Relaxed structures: P4/mmm TaRu(101) on Fm-3m Pd(111)

5 cells of TaRu(101) on 10 of Pd(111), with [1-2-1] along [2-31]; the film is strained by −0.4% and −4.5% in the plane and +2.7% along its normal. The learned potential PET-MAD placed the film on the substrate, for up to three pairs of terminations. DFT then relaxed up to 6 Å on each side of the interface, with the rest of the substrate held and the rest of the film rigid, and the same atoms of each slab alone.

The interface (60 Pd, 30 Ru and 30 Ta atoms), relaxed in r2SCAN+rVV10:
120
Lattice="-1.3779 7.1597 0 -8.2673 -4.7731 0 0 0 38.4" pbc="T T F"
Pd -8.265 -1.592 6.619
Pd -5.509 -1.592 6.619
Pd -6.887 0.795 6.619
Pd -4.131 0.795 6.619
Pd -1.375 0.795 6.619
Pd -8.265 3.182 6.619
Pd -5.509 3.182 6.619
Pd -2.753 3.182 6.619
Pd -4.131 5.568 6.619
Pd -1.375 5.568 6.619
Pd -8.266 -3.185 8.874
Pd -6.888 -0.799 8.874
Pd -4.133 -0.799 8.874
Pd -8.266 1.588 8.874
Pd -5.511 1.588 8.874
Pd -2.755 1.588 8.874
Pd -6.888 3.974 8.874
Pd -4.133 3.974 8.874
Pd -1.377 3.975 8.874
Pd -2.755 6.361 8.874
Pd -6.889 -2.387 11.101
Pd -4.134 -2.387 11.101
Pd -8.267 0 11.101
Pd -5.511 0 11.101
Pd -2.756 0 11.101
Pd 0 0 11.101
Pd -6.889 2.387 11.101
Pd -4.134 2.387 11.101
Pd -1.378 2.387 11.101
Pd -2.756 4.773 11.101
Pd -5.52 -1.572 13.347
Pd -2.759 -1.551 13.311
Pd -4.136 0.828 13.319
Pd -1.369 0.842 13.322
Pd -5.526 3.203 13.323
Pd -2.756 3.241 13.317
Pd -1.364 5.597 13.329
Pd -6.896 -3.949 13.353
Pd -8.266 -1.562 13.361
Pd -6.887 0.817 13.351
Pd -1.366 -0.738 15.515
Pd -2.769 1.7 15.518
Pd -4.2 4.036 15.549
Pd -5.527 -3.159 15.608
Pd -8.281 -3.132 15.632
Pd -4.163 -0.755 15.556
Pd -6.898 -0.742 15.623
Pd -8.271 1.63 15.608
Pd -5.507 1.631 15.588
Pd -1.389 4.034 15.605
Pd -2.743 0.113 17.653
Pd -2.863 4.849 17.752
Pd -6.908 -2.336 17.895
Pd -4.207 -2.303 17.939
Pd -5.489 0.092 17.901
Pd -9.637 2.366 17.888
Pd -6.89 2.375 17.913
Pd -1.358 2.402 17.938
Pd -4.099 2.5 17.888
Pd -8.335 -0.006 17.955
Ta -2.948 -0.275 20.03
Ta -5.146 1.664 20.038
Ta -2.063 5.094 20.047
Ta -8.229 -1.644 20.068
Ta -7.33 3.647 20.07
Ru -5.604 -0.967 20.371
Ru -0.328 0.537 20.429
Ru -7.723 1.043 20.374
Ru -2.574 2.384 20.381
Ru -4.689 4.311 20.402
Ru -4.057 0.72 22.448
Ru -7.076 -2.596 22.482
Ta -4.448 -1.894 22.484
Ta -6.663 0.023 22.482
Ta -1.44 1.458 22.506
Ta -8.861 1.946 22.495
Ru -6.25 2.64 22.464
Ta -3.619 3.359 22.506
Ru -1.007 4.089 22.457
Ru -3.213 5.984 22.47
Ru -5.548 -0.914 24.688
Ru -0.309 0.526 24.701
Ru -7.748 1.001 24.696
Ru -2.515 2.432 24.705
Ru -4.723 4.335 24.69
Ta -8.145 -1.61 24.837
Ta -2.913 -0.191 24.836
Ta -5.112 1.715 24.831
Ta -7.316 3.632 24.835
Ta -2.084 5.072 24.837
Ru -6.794 -2.267 27.09
Ta -4.176 -1.552 27.089
Ru -1.558 -0.835 27.09
Ru -8.999 -0.358 27.09
Ta -6.381 0.358 27.089
Ru -3.763 1.074 27.09
Ta -1.145 1.79 27.089
Ta -8.585 2.267 27.089
Ru -5.967 2.984 27.09
Ta -3.35 3.699 27.089
Ta -5.401 -2.857 29.404
Ta -7.606 -0.948 29.404
Ta -2.369 0.484 29.404
Ta -4.574 2.394 29.404
Ta -1.543 5.735 29.404
Ru -7.981 -3.56 29.518
Ru -4.949 -0.219 29.518
Ru -7.154 1.69 29.518
Ru -1.918 3.122 29.518
Ru -4.122 5.031 29.518
Ru -6.479 -1.889 31.53
Ru -1.243 -0.458 31.53
Ru -8.684 0.02 31.53
Ru -3.448 1.452 31.53
Ru -5.652 3.361 31.53
Ta -3.872 -1.185 31.767
Ta -6.077 0.725 31.767
Ta -0.841 2.156 31.767
Ta -8.281 2.634 31.767
Ta -3.045 4.066 31.767

The strained slab of P4/mmm TaRu(101) alone (30 Ru and 30 Ta atoms), relaxed in r2SCAN+rVV10:
60
Lattice="-1.3779 7.1597 0 -8.2673 -4.7731 0 0 0 25.6" pbc="T T F"
Ta -8.039 -1.559 6.978
Ta -2.803 -0.127 6.978
Ta -5.007 1.782 6.978
Ta -7.212 3.692 6.978
Ta -1.976 5.123 6.978
Ru -5.421 -0.834 7.188
Ru -0.185 0.598 7.188
Ru -7.626 1.075 7.188
Ru -2.39 2.507 7.188
Ru -4.594 4.416 7.188
Ru -6.95 -2.52 9.296
Ta -4.328 -1.801 9.306
Ta -6.532 0.108 9.306
Ru -3.919 0.821 9.296
Ta -1.296 1.54 9.306
Ta -8.737 2.017 9.306
Ru -6.124 2.73 9.296
Ta -3.501 3.449 9.306
Ru -0.888 4.162 9.296
Ru -3.092 6.071 9.296
Ru -5.416 -0.824 11.526
Ru -0.18 0.608 11.526
Ru -7.62 1.085 11.526
Ru -2.384 2.517 11.526
Ru -4.589 4.427 11.526
Ta -8.016 -1.532 11.684
Ta -2.781 -0.101 11.684
Ta -4.985 1.809 11.684
Ta -7.19 3.718 11.684
Ta -1.954 5.15 11.684
Ru -6.66 -2.174 13.943
Ta -4.043 -1.459 13.942
Ru -1.424 -0.742 13.943
Ru -8.865 -0.265 13.943
Ta -6.247 0.45 13.942
Ru -3.629 1.167 13.943
Ta -1.011 1.882 13.942
Ta -8.452 2.359 13.942
Ru -5.834 3.076 13.943
Ta -3.216 3.791 13.942
Ta -5.267 -2.764 16.257
Ta -7.472 -0.855 16.257
Ta -2.236 0.577 16.257
Ta -4.441 2.486 16.257
Ta -1.409 5.827 16.257
Ru -7.847 -3.468 16.371
Ru -4.816 -0.126 16.371
Ru -7.02 1.783 16.371
Ru -1.784 3.215 16.371
Ru -3.989 5.124 16.371
Ru -6.345 -1.797 18.383
Ru -1.109 -0.365 18.383
Ru -8.55 0.112 18.383
Ru -3.314 1.544 18.383
Ru -5.519 3.454 18.383
Ta -3.738 -1.092 18.62
Ta -5.943 0.817 18.62
Ta -0.707 2.249 18.62
Ta -8.148 2.726 18.62
Ta -2.912 4.158 18.62
